Relaxed surfaces of Hf5B8Cd2 (P-3m1)

Miller indices refer to the conventional cell with roughly a = 3.1 Å, c = 21.3 Å. A slab's termination, or an adsorbate's site, needn't be the most stable one. Unless it was free, the lattice is the bulk crystal's, which may come from another functional.

A (11-24) slab (56 B, 14 Cd and 35 Hf atoms), relaxed in r2SCAN:
105
Lattice="5.4497 0 0 0 22.2108 0 0 0 25.0999" pbc="T T F"
Hf 0.042 14.998 7.538
Hf 0.002 3.339 7.635
B 0.786 20.194 7.721
B 4.669 20.191 7.723
Cd 4.812 9.449 7.877
B 3.627 4.886 8.049
B 3.62 16.323 8.044
B 1.827 4.876 8.053
B 1.838 16.338 8.052
Hf 2.726 21.852 8.068
Hf 0 6.392 8.318
Cd 0.933 11.945 8.301
Hf 5.449 18.023 8.458
B 0.885 1.3 8.616
B 4.565 1.299 8.616
Cd 2.038 8.966 8.766
Hf 2.724 2.867 9.049
Hf 2.737 14.325 9.008
B 1.842 19.713 8.968
B 3.61 19.712 8.967
B 0.914 15.922 9.537
B 4.549 15.913 9.53
B 0.9 4.519 9.557
B 4.551 4.507 9.553
Hf 0.001 21.422 9.569
Cd 3.613 11.438 9.735
Hf 2.724 6.125 9.892
Hf 2.73 17.567 9.964
B 1.817 0.792 10.07
B 3.633 0.794 10.07
Hf 5.441 13.843 10.52
B 0.904 19.244 10.506
B 4.549 19.244 10.507
Hf 0 2.448 10.607
Cd 4.609 8.507 10.717
B 1.82 15.421 11.015
B 3.636 15.429 11.016
Hf 2.725 20.897 11.04
B 1.82 4.102 11.065
B 3.63 4.114 11.068
Cd 0.873 10.937 11.31
Hf 0.012 5.698 11.511
Hf 0.002 17.112 11.507
B 0.914 0.332 11.597
B 4.535 0.331 11.597
B 1.82 18.77 12.001
B 3.632 18.772 12.002
Hf 2.723 2.001 12.099
Hf 2.72 13.366 12.065
Cd 1.857 8.136 12.187
B 0.912 14.971 12.517
B 4.54 14.965 12.515
Hf 0 20.428 12.55
B 0.91 3.68 12.585
B 4.538 3.674 12.583
Cd 3.593 10.509 12.913
Hf 2.729 5.279 13.035
Hf 2.727 16.644 13.001
B 1.818 22.083 13.098
B 3.63 22.086 13.099
B 0.915 18.314 13.503
B 4.535 18.313 13.503
Hf 5.448 1.533 13.593
Hf 5.438 12.947 13.589
Cd 4.577 7.708 13.79
B 1.82 14.531 14.032
B 3.63 14.543 14.035
B 1.814 3.216 14.084
B 3.63 3.224 14.085
Hf 2.725 19.959 14.06
Cd 0.841 10.138 14.383
Hf 0 16.197 14.493
Hf 0.009 4.802 14.58
B 0.9 21.612 14.593
B 4.546 21.612 14.593
B 1.817 17.851 15.03
B 3.633 17.853 15.03
Hf 2.72 1.078 15.136
Hf 2.725 12.52 15.208
Cd 1.837 7.207 15.365
B 0.899 14.138 15.547
B 4.55 14.126 15.543
Hf 5.449 19.434 15.531
B 0.901 2.732 15.57
B 4.535 2.723 15.563
Hf 2.713 4.32 16.092
Hf 2.725 15.778 16.051
B 1.84 21.144 16.133
B 3.608 21.143 16.132
Cd 3.411 9.679 16.334
B 0.885 17.346 16.484
B 4.565 17.345 16.483
Hf 0.001 0.622 16.642
Cd 4.517 6.7 16.799
Hf 0 12.253 16.782
B 3.611 2.307 17.048
B 3.623 13.769 17.047
Hf 2.724 19.003 17.032
B 1.83 2.322 17.056
B 1.822 13.759 17.051
Cd 0.638 9.196 17.223
B 0.78 20.665 17.377
B 4.664 20.662 17.379
Hf 5.448 15.306 17.465
Hf 5.408 3.647 17.562

A (11-25) slab (56 B, 14 Cd and 35 Hf atoms), relaxed in r2SCAN with the first 51 atoms held:
105
Lattice="5.4497 0 0 2.7249 22.7067 0 0 0 28.6321" pbc="T T F"
Hf 2.725 11.878 11.927
B 4.541 21.067 11.966
B 6.358 21.068 11.967
B 3.633 17.262 12.238
B 7.266 17.26 12.238
Hf 2.725 3.744 12.277
Cd 3.633 8.974 12.532
B 4.541 13.447 12.507
B 6.358 13.457 12.51
Hf 2.725 22.698 12.569
Hf 5.45 18.892 12.84
Cd 4.541 6.102 13.149
Hf 2.725 15.085 13.112
B 1.817 1.62 13.17
B 3.633 1.629 13.174
Hf 5.45 11.333 13.403
B 3.633 20.523 13.443
B 7.266 20.522 13.442
B 4.541 16.715 13.714
B 6.358 16.717 13.714
Hf 5.45 3.199 13.753
Cd 6.358 8.429 14.008
B 1.817 12.902 13.983
B 3.633 12.912 13.986
Hf 5.45 22.153 14.045
Hf 2.725 18.347 14.316
B 0.908 1.084 14.65
B 4.541 1.075 14.646
Cd 1.817 5.557 14.624
Hf 5.45 14.541 14.588
Hf 2.725 10.788 14.879
B 4.541 19.977 14.918
B 6.358 19.978 14.919
Hf 2.725 2.654 15.229
B 3.633 16.172 15.19
B 7.266 16.17 15.189
Cd 3.633 7.884 15.484
B 4.541 12.357 15.458
B 6.358 12.367 15.462
Hf 2.725 21.608 15.52
Hf 5.45 17.802 15.792
B 1.817 0.53 16.122
B 3.633 0.539 16.125
Cd 4.541 5.013 16.1
Hf 2.725 13.996 16.063
Hf 5.45 10.243 16.355
B 3.633 19.433 16.394
B 7.266 19.432 16.394
Hf 5.45 2.109 16.705
B 4.541 15.625 16.665
B 6.358 15.627 16.666
Hf 5.484 13.842 7.533
B 1.845 15.129 8.138
B 3.619 15.116 8.126
Cd 6.327 10.782 8.178
Hf 5.451 16.826 8.684
Hf 2.747 13.065 8.97
B 3.595 18.367 9.353
B 7.311 18.361 9.353
Cd 3.667 10.134 9.541
B 4.555 14.626 9.582
B 6.361 14.633 9.587
Hf 5.451 20.023 9.851
Hf 2.731 16.223 10.138
Hf 5.442 12.465 10.423
B 3.59 21.608 10.57
B 7.31 21.605 10.567
B 4.552 17.851 10.763
B 6.353 17.851 10.762
Cd 6.397 9.479 10.974
B 1.819 14.019 11.039
B 3.636 14.025 11.039
Hf 2.729 0.551 11.073
Hf 2.726 19.46 11.346
Cd 1.846 6.7 11.679
Hf 5.452 15.65 11.654
B 0.883 2.196 11.778
B 4.569 2.197 11.779
B 1.842 11.791 16.854
B 3.605 11.79 16.853
Cd 0.879 7.287 16.953
Hf 5.447 21.044 16.978
Hf 2.724 17.233 17.286
Hf 5.445 13.436 17.56
B 3.631 22.675 17.594
B 7.263 22.668 17.593
Cd 1.778 4.508 17.658
B 4.547 18.843 17.87
B 6.348 18.843 17.869
B 1.86 15.085 18.062
B 3.59 15.089 18.065
Hf 2.733 1.522 18.209
Hf 2.719 20.471 18.494
Hf 5.448 16.671 18.781
B 4.538 22.061 19.045
Cd 4.508 3.853 19.091
B 6.345 22.067 19.05
B 3.589 18.333 19.279
B 7.304 18.327 19.279
Hf 5.427 0.922 19.662
Hf 5.448 19.868 19.948
Cd 1.847 3.205 20.454
B 3.605 21.565 20.495
B 7.28 21.577 20.506
Hf 2.691 0.145 21.099
